Relaxed crystal structures

Li7Pb2 (P-3m1), relaxed in r2SCAN:
{"group": "P-3m1", "cell": {"a": 4.727, "c": 8.589}, "sites": [["Li", "1a", 0, 0, 0], ["Li", "2c", 0, 0, 0.3201], ["Li", "2d", "1/3", "2/3", 0.5764], ["Li", "2d", "1/3", "2/3", 0.8972], ["Pb", "2d", "1/3", "2/3", 0.237]]}

Li7Ge2 (P-3m1), relaxed in r2SCAN:
{"group": "P-3m1", "cell": {"a": 4.418, "c": 8.027}, "sites": [["Li", "1a", 0, 0, 0], ["Li", "2c", 0, 0, 0.3155], ["Li", "2d", "1/3", "2/3", 0.5756], ["Li", "2d", "1/3", "2/3", 0.8977], ["Ge", "2d", "1/3", "2/3", 0.2375]]}

Li7Ge2 (P-3m1), relaxed in PBEsol:
{"group": "P-3m1", "cell": {"a": 4.391, "c": 7.98}, "sites": [["Li", "1a", 0, 0, 0], ["Li", "2c", 0, 0, 0.3176], ["Li", "2d", "1/3", "2/3", 0.575], ["Li", "2d", "1/3", "2/3", 0.8974], ["Ge", "2d", "1/3", "2/3", 0.2368]]}

Li6CuSi2 (R-3m), relaxed in r2SCAN:
{"group": "R-3m", "cell": {"a": 4.448, "c": 25.271}, "sites": [["Cu", "3a", 0, 0, 0], ["Si", "6c", 0, 0, 0.0884], ["Li", "6c", 0, 0, 0.1921], ["Li", "6c", 0, 0, 0.2972], ["Li", "6c", 0, 0, 0.4204]]}

Li6AgSi2 (P-3m1), relaxed in r2SCAN:
{"group": "P-3m1", "cell": {"a": 4.386, "c": 8.003}, "sites": [["Ag", "1a", 0, 0, 0], ["Li", "2c", 0, 0, 0.3147], ["Li", "2d", "1/3", "2/3", 0.5712], ["Li", "2d", "1/3", "2/3", 0.8999], ["Si", "2d", "1/3", "2/3", 0.2375]]}

Li7Si2 (R-3m), relaxed in PBEsol:
{"group": "R-3m", "cell": {"a": 7.533, "c": 7.713}, "sites": [["Li", "3a", 0, 0, 0], ["Li", "18g", 0.3274, 0, 0.5], ["Si", "6c", 0, 0, 0.3316]]}

Li5Cu2Si2 (P-3m1), relaxed in r2SCAN:
{"group": "P-3m1", "cell": {"a": 4.102, "c": 8.251}, "sites": [["Li", "1a", 0, 0, 0], ["Cu", "2c", 0, 0, 0.2889], ["Li", "2d", "1/3", "2/3", 0.5721], ["Li", "2d", "1/3", "2/3", 0.8821], ["Si", "2d", "1/3", "2/3", 0.2461]]}

Li7TiSi (P3m1), relaxed in r2SCAN:
{"group": "P3m1", "cell": {"a": 4.456, "c": 9.05}, "sites": [["Si", "1a", 0, 0, 0.02], ["Ti", "1b", "1/3", "2/3", 0.0979], ["Li", "1c", "2/3", "1/3", 0.2213], ["Li", "1a", 0, 0, 0.3103], ["Li", "1b", "1/3", "2/3", 0.4467], ["Li", "1c", "2/3", "1/3", 0.5529], ["Li", "1a", 0, 0, 0.7108], ["Li", "1b", "1/3", "2/3", 0.7892], ["Li", "1c", "2/3", "1/3", 0.9179]]}

Li5P (P-3m1), relaxed in r2SCAN:
{"group": "P-3m1", "cell": {"a": 4.206, "c": 5.606}, "sites": [["P", "1a", 0, 0, 0], ["Li", "1b", 0, 0, 0.5], ["Li", "2d", "1/3", "2/3", 0.1821], ["Li", "2d", "1/3", "2/3", 0.7466]]}

LiMg2 (I4/mmm), relaxed in r2SCAN:
{"group": "I4/mmm", "cell": {"a": 3.442, "c": 10.511}, "sites": [["Li", "2a", 0, 0, 0], ["Mg", "4e", 0, 0, 0.3413]]}
